Relaxed crystal structures

Be2BPN4 (I-42m), relaxed in HSE06:
{"group": "I-42m", "cell": {"a": 3.799, "c": 7.874}, "sites": [["Be", "4d", 0, 0.5, 0.25], ["B", "2a", 0, 0, 0], ["P", "2b", 0, 0, 0.5], ["N", "8i", 0.2441, 0.2441, 0.1168]]}

Be2B2PN5 (C2), relaxed in HSE06:
{"group": "I2", "cell": {"a": 6.037, "b": 3.818, "c": 5.972, "beta": 90.75}, "sites": [["P", "2a", 0, 0, 0], ["B", "4c", 0.4032, -0.0082, 0.1928], ["Be", "4c", 0.8072, -0.0188, 0.4038], ["N", "2b", 0.5, 0.2006, 0], ["N", "4c", 0.9134, 0.2481, 0.2019], ["N", "4c", 0.198, 0.7498, 0.1125]]}

LiAl2PN4 (Pmn21), relaxed in HSE06:
{"group": "Pmn2_1", "cell": {"a": 6.305, "b": 5.118, "c": 4.881}, "sites": [["Al", "4b", 0.2479, 0.3239, 0], ["P", "2a", 0, 0.8183, 0.0033], ["Li", "2a", 0, 0.162, 0.4895], ["N", "2a", 0, 0.7883, 0.339], ["N", "2a", 0, 0.1301, 0.919], ["N", "4b", 0.288, 0.3283, 0.3828]]}
